Relaxed structures from a DFT study of the etch step (*N)2(*NH)SiBr + H2O(g) → (*N)2SiBr(OH)···*NH2 (H2O adding across the Si-N back bond (to *NH)) on β-Si3N4(0001) with 6.0 NH2 and 6.0 NH per nm²

They can include metastable forms, forms that only their symmetry keeps from distorting, and reference structures, such as a clean host or a free molecule. Many lattices were held, and may come from another functional. Learned potentials proposed many of the starting structures, and made any amorphous part.

A slab (1 Br, 43 H, 68 N and 45 Si atoms), relaxed in r2SCAN+rVV10 with the first 60 atoms held:
157
Lattice="13.1581 0 0 -6.5791 11.3953 0 0 0 22.5" pbc="T T F"
H 10.907 0.976 6
H 6.859 1.361 6
H 1.971 1.461 6
H 4.328 4.775 6
H 0.28 5.159 6
H 8.55 5.26 6
H -2.251 8.573 6
H 6.859 8.958 6
H 1.971 9.058 6
H 4.546 1.866 6.36
H -0.657 2.727 6.36
H 9.269 3.005 6.359
H -2.033 5.664 6.36
H 5.922 6.525 6.36
H 2.689 6.803 6.359
H 4.546 9.463 6.36
H -0.657 10.323 6.36
H -3.89 10.602 6.359
N 8.772 0 7.197
Si 10.487 0.212 7.197
Si 7.731 1.379 7.197
Si 1.52 2.207 7.197
N -0.203 2.392 7.197
N 4.609 2.426 7.197
N 8.752 2.779 7.197
N 2.193 3.798 7.197
Si 3.908 4.011 7.197
Si 1.152 5.177 7.197
Si 8.099 6.006 7.197
N -1.97 6.225 7.197
N 6.376 6.191 7.197
N 2.173 6.577 7.197
N -4.386 7.597 7.197
Si -2.672 7.809 7.197
Si 7.731 8.975 7.197
Si 1.52 9.804 7.197
N -0.203 9.989 7.197
N 4.609 10.023 7.197
N -4.406 10.375 7.197
N 4.386 0 8.649
N 10.985 1.02 8.649
N 1.97 1.372 8.649
N 6.783 1.406 8.649
Si 5.059 1.591 8.649
Si -1.152 2.42 8.649
Si 9.251 3.586 8.649
N -2.193 3.799 8.649
N 4.406 4.818 8.649
N 0.203 5.205 8.649
N 8.549 5.171 8.649
Si -1.52 5.389 8.649
Si 5.427 6.218 8.649
Si 2.672 7.384 8.649
N 4.386 7.597 8.649
N -2.173 8.617 8.649
N 1.97 8.969 8.649
N 6.782 9.003 8.649
Si 5.059 9.188 8.649
Si -1.152 10.017 8.649
Si -3.908 11.183 8.649
N 8.772 0 10.128
Si 10.492 0.198 10.101
Si 7.74 1.389 10.1
Si 1.508 2.211 10.097
N -0.218 2.387 10.097
N 4.614 2.413 10.095
N 8.76 2.792 10.094
N 2.192 3.8 10.125
Si 3.913 4.001 10.1
Si 1.158 5.192 10.101
Si 8.086 6.007 10.101
N -1.964 6.21 10.093
N 6.36 6.189 10.094
N 2.181 6.592 10.095
N -4.385 7.597 10.127
Si -2.665 7.797 10.102
Si 7.736 8.985 10.101
Si 1.505 9.805 10.101
N -0.22 9.99 10.094
N 4.618 10.01 10.094
N -4.404 10.393 10.093
N 4.386 0 11.647
N 10.987 1.001 11.556
N 1.962 1.379 11.564
N 6.796 1.416 11.554
Si 5.078 1.584 11.551
Si -1.172 2.405 11.553
Si 9.244 3.603 11.555
N -2.193 3.798 11.649
N 4.409 4.804 11.552
N 0.212 5.22 11.552
N 8.531 5.175 11.555
Si -1.508 5.388 11.557
Si 5.418 6.209 11.556
Si 2.667 7.404 11.556
N 4.385 7.596 11.648
N -2.169 8.599 11.554
N 1.952 8.976 11.555
N 6.792 9.004 11.55
Si 5.075 9.183 11.555
Si -1.165 10.002 11.557
Si -3.91 11.188 11.556
N -0.165 2.415 12.942
N 4.567 2.461 12.928
N 8.752 2.725 12.936
N 6.418 6.21 12.942
N -2.014 6.256 12.937
N 2.166 6.533 12.939
N -0.157 10.014 12.936
N 4.564 10.05 12.934
N -4.417 10.313 12.916
Si 10.477 0.225 13.022
Si 7.725 1.363 13.017
Si 1.519 2.252 12.979
Si 3.901 4.032 13.014
Si 1.135 5.175 13.016
Si 8.115 6.005 13.02
Si -2.686 7.829 13.022
Si 7.718 8.957 13.017
Si 1.537 9.805 13.02
N 2.193 3.812 13.138
N 8.771 0 13.18
N 8.768 7.594 13.177
H 9.509 2.682 13.62
H -0.509 3.082 13.635
H -2.426 5.624 13.625
H 2.916 6.49 13.63
H 6.083 6.895 13.623
H 4.169 9.417 13.629
H -0.514 10.668 13.632
H 4.323 1.841 13.693
H -3.747 10.37 13.679
N 10.916 1.126 14.428
N 6.729 1.305 14.431
N 4.317 4.916 14.434
N 0.15 5.067 14.424
N 8.682 5.173 14.424
N -2.241 8.719 14.43
N 6.717 8.883 14.424
N 2.096 8.978 14.428
H 11.901 1.285 14.598
H 6.143 2.106 14.625
H 8.371 4.221 14.562
H 5.292 5.137 14.582
H -0.515 5.804 14.61
H 1.779 8.03 14.576
H -1.259 8.9 14.586
H 6.093 9.667 14.566
Br 2.022 1.303 15.002
H 10.451 0.822 15.274
H 7.223 1.016 15.266
H 3.874 4.578 15.279
H 0.623 4.754 15.262
H 8.627 5.71 15.28
H -2.708 8.436 15.281
H 7.239 8.692 15.271
H 2.061 9.519 15.281

A slab (1 Br, 45 H, 68 N, 1 O and 45 Si atoms), relaxed in r2SCAN+rVV10 with the first 60 atoms held:
160
Lattice="13.1581 0 0 -6.5791 11.3953 0 0 0 25" pbc="T T F"
H 10.907 0.976 6
H 6.859 1.361 6
H 1.971 1.461 6
H 4.328 4.775 6
H 0.28 5.159 6
H 8.55 5.26 6
H -2.251 8.573 6
H 6.859 8.958 6
H 1.971 9.058 6
H 4.546 1.866 6.36
H -0.657 2.727 6.36
H 9.269 3.005 6.359
H -2.033 5.664 6.36
H 5.922 6.525 6.36
H 2.689 6.803 6.359
H 4.546 9.463 6.36
H -0.657 10.323 6.36
H -3.89 10.602 6.359
N 8.772 0 7.197
Si 10.487 0.212 7.197
Si 7.731 1.379 7.197
Si 1.52 2.207 7.197
N -0.203 2.392 7.197
N 4.609 2.426 7.197
N 8.752 2.779 7.197
N 2.193 3.798 7.197
Si 3.908 4.011 7.197
Si 1.152 5.177 7.197
Si 8.099 6.006 7.197
N -1.97 6.225 7.197
N 6.376 6.191 7.197
N 2.173 6.577 7.197
N -4.386 7.597 7.197
Si -2.672 7.809 7.197
Si 7.731 8.975 7.197
Si 1.52 9.804 7.197
N -0.203 9.989 7.197
N 4.609 10.023 7.197
N -4.406 10.375 7.197
N 4.386 0 8.649
N 10.985 1.02 8.649
N 1.97 1.372 8.649
N 6.783 1.406 8.649
Si 5.059 1.591 8.649
Si -1.152 2.42 8.649
Si 9.251 3.586 8.649
N -2.193 3.799 8.649
N 4.406 4.818 8.649
N 0.203 5.205 8.649
N 8.549 5.171 8.649
Si -1.52 5.389 8.649
Si 5.427 6.218 8.649
Si 2.672 7.384 8.649
N 4.386 7.597 8.649
N -2.173 8.617 8.649
N 1.97 8.969 8.649
N 6.782 9.003 8.649
Si 5.059 9.188 8.649
Si -1.152 10.017 8.649
Si -3.908 11.183 8.649
N 8.773 0 10.128
Si 10.493 0.198 10.102
Si 7.74 1.389 10.102
Si 1.508 2.212 10.095
N -0.217 2.389 10.096
N 4.614 2.413 10.096
N 8.76 2.792 10.094
N 2.192 3.8 10.127
Si 3.914 4.001 10.1
Si 1.158 5.193 10.1
Si 8.086 6.007 10.102
N -1.963 6.211 10.093
N 6.361 6.188 10.093
N 2.181 6.591 10.094
N -4.386 7.597 10.127
Si -2.665 7.798 10.102
Si 7.736 8.985 10.102
Si 1.505 9.805 10.102
N -0.22 9.99 10.094
N 4.617 10.009 10.093
N -4.403 10.392 10.093
N 4.386 -0.001 11.648
N 10.99 1.001 11.556
N 1.961 1.378 11.562
N 6.796 1.415 11.554
Si 5.078 1.582 11.552
Si -1.173 2.407 11.55
Si 9.244 3.603 11.557
N -2.193 3.8 11.647
N 4.41 4.804 11.552
N 0.213 5.221 11.552
N 8.533 5.175 11.554
Si -1.508 5.391 11.557
Si 5.419 6.208 11.557
Si 2.668 7.405 11.555
N 4.386 7.595 11.645
N -2.17 8.6 11.553
N 1.951 8.975 11.554
N 6.791 9.006 11.551
Si 5.074 9.183 11.556
Si -1.163 10.002 11.557
Si -3.91 11.185 11.558
N -0.162 2.428 12.939
N 4.566 2.461 12.927
N 8.752 2.725 12.936
N 6.419 6.208 12.941
N -2.012 6.259 12.937
N 2.168 6.534 12.938
N -0.156 10.011 12.936
N 4.56 10.05 12.933
N -4.423 10.318 12.922
Si 10.477 0.227 13.025
Si 7.726 1.361 13.018
Si 1.519 2.261 12.965
Si 3.906 4.034 13.017
Si 1.137 5.179 13.015
Si 8.117 6.006 13.02
Si -2.687 7.831 13.022
Si 7.713 8.958 13.021
Si 1.538 9.803 13.022
N 2.196 3.814 13.141
N 8.768 7.596 13.175
N 2.192 11.393 13.178
H 9.507 2.672 13.623
H -0.496 3.115 13.619
H -2.431 5.628 13.623
H 2.915 6.497 13.632
H 6.09 6.9 13.618
H 4.162 9.417 13.628
H -0.513 10.663 13.634
H 4.354 1.843 13.704
H -3.738 10.357 13.674
N 10.923 1.14 14.418
N 6.73 1.306 14.435
N 4.32 4.915 14.437
N 0.151 5.068 14.422
N 8.689 5.176 14.421
N -2.248 8.728 14.428
N 6.712 8.863 14.42
N 2.101 8.977 14.426
H 11.906 1.364 14.505
H 6.166 2.12 14.638
H 8.39 4.222 14.566
H 5.293 5.145 14.583
H -0.522 5.8 14.603
H 1.783 8.033 14.593
H -1.269 8.91 14.599
H 6.051 9.606 14.596
Br 2.03 1.314 15.011
H 10.596 0.751 15.295
H 7.231 1.01 15.263
H 3.878 4.582 15.284
H 0.623 4.763 15.263
H 8.652 5.713 15.278
H -2.738 8.477 15.276
H 7.203 8.635 15.275
H 2.125 9.523 15.276
H 0.086 0.043 16.098
O 6.035 11.058 16.727
H 6.487 11.128 17.573

A slab (1 Br, 45 H, 68 N, 1 O and 45 Si atoms), relaxed in r2SCAN+rVV10 with the first 60 atoms held:
160
Lattice="13.1581 0 0 -6.5791 11.3953 0 0 0 25" pbc="T T F"
H 10.907 0.976 6
H 6.859 1.361 6
H 1.971 1.461 6
H 4.328 4.775 6
H 0.28 5.159 6
H 8.55 5.26 6
H -2.251 8.573 6
H 6.859 8.958 6
H 1.971 9.058 6
H 4.546 1.866 6.36
H -0.657 2.727 6.36
H 9.269 3.005 6.359
H -2.033 5.664 6.36
H 5.922 6.525 6.36
H 2.689 6.803 6.359
H 4.546 9.463 6.36
H -0.657 10.323 6.36
H -3.89 10.602 6.359
N 8.772 0 7.197
Si 10.487 0.212 7.197
Si 7.731 1.379 7.197
Si 1.52 2.207 7.197
N -0.203 2.392 7.197
N 4.609 2.426 7.197
N 8.752 2.779 7.197
N 2.193 3.798 7.197
Si 3.908 4.011 7.197
Si 1.152 5.177 7.197
Si 8.099 6.006 7.197
N -1.97 6.225 7.197
N 6.376 6.191 7.197
N 2.173 6.577 7.197
N -4.386 7.597 7.197
Si -2.672 7.809 7.197
Si 7.731 8.975 7.197
Si 1.52 9.804 7.197
N -0.203 9.989 7.197
N 4.609 10.023 7.197
N -4.406 10.375 7.197
N 4.386 0 8.649
N 10.985 1.02 8.649
N 1.97 1.372 8.649
N 6.783 1.406 8.649
Si 5.059 1.591 8.649
Si -1.152 2.42 8.649
Si 9.251 3.586 8.649
N -2.193 3.799 8.649
N 4.406 4.818 8.649
N 0.203 5.205 8.649
N 8.549 5.171 8.649
Si -1.52 5.389 8.649
Si 5.427 6.218 8.649
Si 2.672 7.384 8.649
N 4.386 7.597 8.649
N -2.173 8.617 8.649
N 1.97 8.969 8.649
N 6.782 9.003 8.649
Si 5.059 9.188 8.649
Si -1.152 10.017 8.649
Si -3.908 11.183 8.649
N 8.776 0 10.127
Si 10.492 0.196 10.098
Si 7.733 1.386 10.109
Si 1.522 2.211 10.096
N -0.211 2.403 10.098
N 4.617 2.414 10.099
N 8.767 2.787 10.101
N 2.196 3.799 10.115
Si 3.919 4.001 10.101
Si 1.163 5.187 10.096
Si 8.084 6.011 10.1
N -1.958 6.22 10.089
N 6.359 6.187 10.093
N 2.174 6.594 10.097
N 8.771 7.596 10.113
Si -2.67 7.805 10.103
Si 7.734 8.98 10.1
Si 1.503 9.804 10.102
N -0.219 9.989 10.094
N 4.621 10.012 10.097
N -4.399 10.384 10.099
N 1.951 1.377 11.549
Si -1.199 2.432 11.505
N 4.397 4.813 11.547
Si -1.504 5.408 11.548
N 6.787 8.981 11.544
N 4.386 0.003 11.632
N 11.004 1.007 11.561
N 6.797 1.407 11.562
Si 5.077 1.586 11.565
Si 9.235 3.614 11.555
N -2.195 3.817 11.638
N 0.214 5.188 11.55
N 8.539 5.188 11.555
Si 5.413 6.207 11.554
Si 2.663 7.405 11.561
N 4.379 7.597 11.648
N -2.182 8.607 11.553
N 1.951 8.976 11.555
Si 5.078 9.177 11.556
Si -1.171 10.005 11.557
Si -3.908 11.185 11.563
N 4.552 2.465 12.929
N 8.752 2.73 12.93
N 6.418 6.21 12.935
N -1.999 6.271 12.929
N -0.164 10.009 12.936
N 4.569 10.047 12.944
N -4.447 10.339 12.937
Si 10.455 0.207 13.007
Si 7.714 1.376 13.044
Si 1.617 2.209 13.013
N -0.184 2.434 12.994
Si 3.906 4.043 13.024
Si 1.151 5.18 13.009
Si 8.112 6.028 13.014
N 2.158 6.545 12.951
Si -2.682 7.841 13.043
Si 7.719 8.962 13.017
Si 1.527 9.808 13.018
N 8.763 0.005 13.142
N 2.184 3.805 13.12
N -4.385 7.608 13.13
H -0.368 3.319 13.518
H -0.667 1.732 13.634
H 2.917 6.467 13.636
H 6.084 6.89 13.621
H 4.124 9.408 13.608
H -0.53 10.642 13.646
H -2.327 5.638 13.655
H 4.452 1.922 13.788
H 9.04 3.196 13.784
H -4.394 10.919 13.773
O 1.859 1.311 14.332
N 11.141 0.997 14.405
N 0.132 4.999 14.395
N 4.283 4.967 14.42
N 6.735 8.864 14.425
N 2.116 9.008 14.427
N 6.808 1.312 14.482
H 5.26 5.215 14.509
N 8.624 5.191 14.452
N -2.183 8.502 14.538
H -0.508 5.749 14.622
H 1.828 8.055 14.599
H -1.206 8.752 14.612
H 6.054 9.59 14.586
H 10.601 1.734 14.842
H 6.088 1.939 14.823
H 7.961 4.527 14.837
H -2.745 9.241 14.939
H 2.508 1.621 15.041
H 11.481 0.37 15.125
H 7.179 0.769 15.247
H 0.632 4.688 15.221
H 8.913 5.823 15.19
H 4 4.456 15.26
H 7.226 8.618 15.275
H 2.095 9.557 15.276
Br 4.002 2.143 16.374

A slab (1 Br, 45 H, 68 N, 1 O and 45 Si atoms), relaxed in r2SCAN+rVV10 with the first 60 atoms held:
160
Lattice="13.1581 0 0 -6.5791 11.3953 0 0 0 25" pbc="T T F"
H 10.907 0.976 6
H 6.859 1.361 6
H 1.971 1.461 6
H 4.328 4.775 6
H 0.28 5.159 6
H 8.55 5.26 6
H -2.251 8.573 6
H 6.859 8.958 6
H 1.971 9.058 6
H 4.546 1.866 6.36
H -0.657 2.727 6.36
H 9.269 3.005 6.359
H -2.033 5.664 6.36
H 5.922 6.525 6.36
H 2.689 6.803 6.359
H 4.546 9.463 6.36
H -0.657 10.323 6.36
H -3.89 10.602 6.359
N 8.772 0 7.197
Si 10.487 0.212 7.197
Si 7.731 1.379 7.197
Si 1.52 2.207 7.197
N -0.203 2.392 7.197
N 4.609 2.426 7.197
N 8.752 2.779 7.197
N 2.193 3.798 7.197
Si 3.908 4.011 7.197
Si 1.152 5.177 7.197
Si 8.099 6.006 7.197
N -1.97 6.225 7.197
N 6.376 6.191 7.197
N 2.173 6.577 7.197
N -4.386 7.597 7.197
Si -2.672 7.809 7.197
Si 7.731 8.975 7.197
Si 1.52 9.804 7.197
N -0.203 9.989 7.197
N 4.609 10.023 7.197
N -4.406 10.375 7.197
N 4.386 0 8.649
N 10.985 1.02 8.649
N 1.97 1.372 8.649
N 6.783 1.406 8.649
Si 5.059 1.591 8.649
Si -1.152 2.42 8.649
Si 9.251 3.586 8.649
N -2.193 3.799 8.649
N 4.406 4.818 8.649
N 0.203 5.205 8.649
N 8.549 5.171 8.649
Si -1.52 5.389 8.649
Si 5.427 6.218 8.649
Si 2.672 7.384 8.649
N 4.386 7.597 8.649
N -2.173 8.617 8.649
N 1.97 8.969 8.649
N 6.782 9.003 8.649
Si 5.059 9.188 8.649
Si -1.152 10.017 8.649
Si -3.908 11.183 8.649
N 8.77 0 10.119
Si 10.49 0.199 10.106
Si 7.739 1.388 10.101
Si 1.508 2.211 10.098
N -0.218 2.385 10.1
N 4.617 2.413 10.097
N 8.759 2.793 10.096
N 2.192 3.8 10.125
Si 3.914 3.999 10.1
Si 1.159 5.191 10.099
Si 8.087 6.009 10.099
N -1.963 6.212 10.093
N 6.362 6.186 10.093
N 2.178 6.592 10.094
N -4.383 7.598 10.128
Si -2.663 7.8 10.103
Si 7.738 8.986 10.101
Si 1.505 9.806 10.1
N -0.22 9.99 10.094
N 4.619 10.011 10.091
N -4.403 10.395 10.095
N 6.794 8.999 11.549
Si 5.076 9.179 11.548
N 10.976 0.996 11.563
N 1.971 1.387 11.565
N 6.802 1.425 11.558
Si 5.083 1.588 11.556
Si -1.177 2.392 11.553
Si 9.248 3.604 11.553
N -2.192 3.796 11.647
N 4.408 4.802 11.553
N 0.212 5.215 11.552
N 8.536 5.18 11.557
Si -1.507 5.384 11.551
Si 5.411 6.209 11.55
Si 2.663 7.409 11.554
N 4.381 7.594 11.636
N -2.169 8.603 11.555
N 1.951 8.979 11.552
Si -1.159 10.005 11.56
Si -3.906 11.193 11.558
N 4.391 0.003 11.651
N -0.159 2.403 12.93
N 4.57 2.466 12.933
N 8.748 2.743 12.944
N 6.411 6.22 12.935
N -2.006 6.267 12.926
N 2.161 6.536 12.936
N -0.151 10.01 12.939
N 4.574 10.033 12.926
N -4.418 10.317 12.917
Si 7.735 1.365 13.022
Si 1.519 2.25 12.984
Si 3.901 4.035 13.018
Si 1.138 5.175 13.009
Si 8.105 6.02 13.007
Si -2.684 7.837 13.023
Si 7.715 8.963 13.019
Si 1.548 9.815 13.021
Si 10.493 0.204 13.053
N 2.191 3.813 13.145
N 8.778 0.01 13.152
N 8.771 7.597 13.182
H 2.906 6.506 13.633
H 6.081 6.914 13.61
H 4.191 9.402 13.63
H -0.503 10.669 13.634
H 4.327 1.843 13.698
H -0.607 2.839 13.729
H 9.435 2.841 13.688
H -2.327 5.641 13.657
H -3.758 10.383 13.687
N 6.748 1.301 14.439
N 4.311 4.923 14.436
N -2.236 8.711 14.436
N 6.722 8.876 14.429
N 2.119 9.008 14.428
N 11.048 0.826 14.544
N 0.17 5.156 14.462
N 8.575 5.174 14.468
H 12.056 0.8 14.649
H 8.085 4.29 14.582
H 5.282 5.166 14.578
H -0.308 6.035 14.635
H 1.805 8.076 14.648
H -1.261 8.926 14.589
H 6.069 9.635 14.58
H 6.148 2.085 14.65
H 10.731 1.71 14.93
Br 2.013 1.306 15.005
H -1.43 4.211 15.014
H 10.17 4.359 15.037
H 2.256 9.582 15.249
H 7.231 0.978 15.267
O 10.904 3.76 15.295
H 3.883 4.578 15.286
H 0.737 4.916 15.271
H 8.388 5.759 15.277
H -2.707 8.448 15.29
H 7.248 8.696 15.276

A slab (1 Br, 45 H, 68 N, 1 O and 45 Si atoms), relaxed in r2SCAN+rVV10 with the first 60 atoms held:
160
Lattice="13.1581 0 0 -6.5791 11.3953 0 0 0 25" pbc="T T F"
H 10.907 0.976 6
H 6.859 1.361 6
H 1.971 1.461 6
H 4.328 4.775 6
H 0.28 5.159 6
H 8.55 5.26 6
H -2.251 8.573 6
H 6.859 8.958 6
H 1.971 9.058 6
H 4.546 1.866 6.36
H -0.657 2.727 6.36
H 9.269 3.005 6.359
H -2.033 5.664 6.36
H 5.922 6.525 6.36
H 2.689 6.803 6.359
H 4.546 9.463 6.36
H -0.657 10.323 6.36
H -3.89 10.602 6.359
N 8.772 0 7.197
Si 10.487 0.212 7.197
Si 7.731 1.379 7.197
Si 1.52 2.207 7.197
N -0.203 2.392 7.197
N 4.609 2.426 7.197
N 8.752 2.779 7.197
N 2.193 3.798 7.197
Si 3.908 4.011 7.197
Si 1.152 5.177 7.197
Si 8.099 6.006 7.197
N -1.97 6.225 7.197
N 6.376 6.191 7.197
N 2.173 6.577 7.197
N -4.386 7.597 7.197
Si -2.672 7.809 7.197
Si 7.731 8.975 7.197
Si 1.52 9.804 7.197
N -0.203 9.989 7.197
N 4.609 10.023 7.197
N -4.406 10.375 7.197
N 4.386 0 8.649
N 10.985 1.02 8.649
N 1.97 1.372 8.649
N 6.783 1.406 8.649
Si 5.059 1.591 8.649
Si -1.152 2.42 8.649
Si 9.251 3.586 8.649
N -2.193 3.799 8.649
N 4.406 4.818 8.649
N 0.203 5.205 8.649
N 8.549 5.171 8.649
Si -1.52 5.389 8.649
Si 5.427 6.218 8.649
Si 2.672 7.384 8.649
N 4.386 7.597 8.649
N -2.173 8.617 8.649
N 1.97 8.969 8.649
N 6.782 9.003 8.649
Si 5.059 9.188 8.649
Si -1.152 10.017 8.649
Si -3.908 11.183 8.649
Si 10.491 0.198 10.099
Si 7.738 1.382 10.1
Si 1.508 2.212 10.097
N -0.219 2.388 10.098
N 4.616 2.412 10.097
N 8.76 2.788 10.095
N 2.192 3.8 10.125
Si 3.914 3.999 10.1
Si 1.161 5.194 10.1
Si 8.086 6.012 10.098
N -1.963 6.211 10.093
N 6.361 6.188 10.093
N 2.182 6.594 10.097
N -4.385 7.599 10.122
Si -2.665 7.799 10.101
Si 7.737 8.985 10.102
Si 1.506 9.803 10.107
N -0.219 9.989 10.093
N 4.622 10.011 10.097
N -4.406 10.394 10.094
N 2.195 11.393 10.121
Si 9.242 3.607 11.547
N 8.543 5.185 11.549
N 4.383 -0.001 11.647
N 10.982 1.005 11.553
N 1.958 1.378 11.565
N 6.797 1.401 11.552
Si 5.081 1.581 11.553
Si -1.174 2.406 11.552
N 4.409 4.803 11.551
N 0.214 5.218 11.55
Si -1.506 5.391 11.554
Si 5.416 6.207 11.554
Si 2.665 7.413 11.561
N -2.173 8.6 11.552
N 1.954 8.982 11.562
N 6.797 8.995 11.552
Si 5.082 9.182 11.556
Si -1.164 10.003 11.554
Si -3.912 11.186 11.559
N -2.195 3.801 11.652
N 4.387 7.597 11.652
N -0.166 2.43 12.944
N 4.578 2.463 12.93
N 8.711 2.741 12.92
N 6.419 6.199 12.94
N -2.006 6.261 12.935
N 2.168 6.532 12.94
N -0.158 10.001 12.925
N 4.592 10.064 12.934
N -4.427 10.317 12.921
Si 10.468 0.218 13.015
Si 7.717 1.355 13.024
Si 1.521 2.252 12.978
Si 3.905 4.031 13.015
Si 1.141 5.177 13.011
Si 8.116 6.011 13.011
Si -2.68 7.834 13.023
Si 7.715 8.956 13.027
N 2.196 3.811 13.135
Si 1.533 9.801 13.051
N 8.772 0.003 13.163
N -4.382 7.593 13.174
H -0.482 3.137 13.612
H -2.368 5.625 13.643
H 2.918 6.486 13.63
H 6.092 6.894 13.615
H 4.35 1.846 13.703
H 9.234 3.019 13.739
H 4.327 9.44 13.691
H -3.769 10.393 13.692
H -0.548 10.583 13.663
N 4.312 4.917 14.435
N 0.15 5.063 14.422
N 8.641 5.169 14.443
N -2.232 8.71 14.437
N 6.74 8.827 14.439
N 11.01 0.934 14.507
N 6.765 1.31 14.456
H 11.975 1.254 14.471
N 1.939 9.022 14.507
H 5.28 5.163 14.585
H -0.47 5.836 14.621
H 1.806 8.027 14.601
H -1.252 8.849 14.641
H 6.165 2.078 14.713
H 8.088 4.364 14.709
H 6.1 9.551 14.737
H 10.439 1.677 14.89
Br 2.019 1.306 15.002
H 8.728 5.791 15.239
H 7.233 8.46 15.242
H 2.621 9.394 15.158
H 7.172 0.846 15.256
H 3.865 4.593 15.283
H 0.647 4.766 15.253
H -2.758 8.493 15.272
H 4.37 10.977 15.644
O 4.318 10.098 16.114
H 4.4 10.295 17.05

A slab (1 Br, 45 H, 68 N, 1 O and 45 Si atoms), relaxed in r2SCAN+rVV10 with the first 60 atoms held:
160
Lattice="13.1581 0 0 -6.5791 11.3953 0 0 0 25" pbc="T T F"
H 10.907 0.976 6
H 6.859 1.361 6
H 1.971 1.461 6
H 4.328 4.775 6
H 0.28 5.159 6
H 8.55 5.26 6
H -2.251 8.573 6
H 6.859 8.958 6
H 1.971 9.058 6
H 4.546 1.866 6.36
H -0.657 2.727 6.36
H 9.269 3.005 6.359
H -2.033 5.664 6.36
H 5.922 6.525 6.36
H 2.689 6.803 6.359
H 4.546 9.463 6.36
H -0.657 10.323 6.36
H -3.89 10.602 6.359
N 8.772 0 7.197
Si 10.487 0.212 7.197
Si 7.731 1.379 7.197
Si 1.52 2.207 7.197
N -0.203 2.392 7.197
N 4.609 2.426 7.197
N 8.752 2.779 7.197
N 2.193 3.798 7.197
Si 3.908 4.011 7.197
Si 1.152 5.177 7.197
Si 8.099 6.006 7.197
N -1.97 6.225 7.197
N 6.376 6.191 7.197
N 2.173 6.577 7.197
N -4.386 7.597 7.197
Si -2.672 7.809 7.197
Si 7.731 8.975 7.197
Si 1.52 9.804 7.197
N -0.203 9.989 7.197
N 4.609 10.023 7.197
N -4.406 10.375 7.197
N 4.386 0 8.649
N 10.985 1.02 8.649
N 1.97 1.372 8.649
N 6.783 1.406 8.649
Si 5.059 1.591 8.649
Si -1.152 2.42 8.649
Si 9.251 3.586 8.649
N -2.193 3.799 8.649
N 4.406 4.818 8.649
N 0.203 5.205 8.649
N 8.549 5.171 8.649
Si -1.52 5.389 8.649
Si 5.427 6.218 8.649
Si 2.672 7.384 8.649
N 4.386 7.597 8.649
N -2.173 8.617 8.649
N 1.97 8.969 8.649
N 6.782 9.003 8.649
Si 5.059 9.188 8.649
Si -1.152 10.017 8.649
Si -3.908 11.183 8.649
N 8.77 -0.001 10.119
Si 10.49 0.198 10.103
Si 7.74 1.388 10.1
Si 1.509 2.21 10.097
N -0.218 2.387 10.102
N 4.616 2.411 10.098
N 8.759 2.794 10.098
N 2.192 3.799 10.126
Si 3.915 3.998 10.099
Si 1.16 5.19 10.096
Si 8.089 6.009 10.105
N -1.962 6.211 10.096
N 6.362 6.186 10.091
N 2.178 6.591 10.094
N -4.382 7.599 10.118
Si -2.665 7.799 10.102
Si 7.739 8.984 10.1
Si 1.504 9.806 10.1
N -0.221 9.989 10.095
N 4.619 10.011 10.092
N -4.403 10.395 10.095
Si 5.414 6.209 11.548
Si 2.67 7.411 11.549
N 6.797 8.998 11.546
N 10.975 0.998 11.559
N 1.974 1.387 11.564
N 6.8 1.413 11.556
Si 5.083 1.582 11.554
Si -1.181 2.395 11.552
Si 9.239 3.613 11.556
N 4.406 4.803 11.551
N 0.213 5.213 11.552
N 8.536 5.188 11.562
Si -1.509 5.384 11.553
N 4.385 7.597 11.634
N -2.167 8.596 11.555
N 1.951 8.977 11.551
Si 5.082 9.182 11.55
Si -1.16 9.998 11.561
Si -3.909 11.188 11.56
N 10.964 3.797 11.652
N -2.19 11.393 11.654
N -0.157 2.407 12.928
N 4.574 2.462 12.932
N 8.745 2.731 12.932
N 6.401 6.206 12.934
N -1.992 6.263 12.939
N 2.175 6.536 12.932
N -0.152 10 12.942
N 4.583 10.043 12.93
N -4.429 10.318 12.92
Si 10.485 0.206 13.042
Si 7.732 1.359 13.019
Si 1.522 2.25 12.981
Si 3.912 4.033 13.018
Si 1.155 5.176 12.992
Si 8.092 6.011 13.043
Si -2.688 7.83 13.024
Si 7.717 8.95 13.019
Si 1.546 9.808 13.021
N 2.197 3.812 13.147
N 8.774 0.003 13.151
N -4.383 7.59 13.153
H 2.927 6.496 13.621
H 6.061 6.877 13.624
H 4.224 9.411 13.643
H -0.506 10.657 13.638
H 4.339 1.842 13.702
H -0.615 2.787 13.748
H 9.33 2.939 13.734
H -2.242 5.637 13.697
H -3.768 10.383 13.689
N 6.753 1.302 14.443
N 4.315 4.913 14.445
N -2.251 8.705 14.438
N 6.73 8.847 14.427
N 2.121 9.003 14.428
N 11.033 0.851 14.535
N 0.211 5.211 14.48
N 8.375 5.218 14.539
H 12.041 0.815 14.646
H 7.936 4.307 14.601
H 5.285 5.157 14.598
H -0.232 6.12 14.6
H 1.827 8.063 14.641
H -1.285 8.93 14.62
H 6.164 2.094 14.658
H 6.125 9.621 14.659
H 10.728 1.764 14.849
H 9.31 5.131 14.92
Br 2.003 1.31 15.011
H -1.179 4.316 14.979
H 7.206 8.489 15.244
H 7.244 0.98 15.267
O -2.049 3.903 15.269
H 3.888 4.547 15.287
H 0.847 5.056 15.259
H -2.773 8.499 15.278
H 2.252 9.575 15.251
H -1.967 3.796 16.222
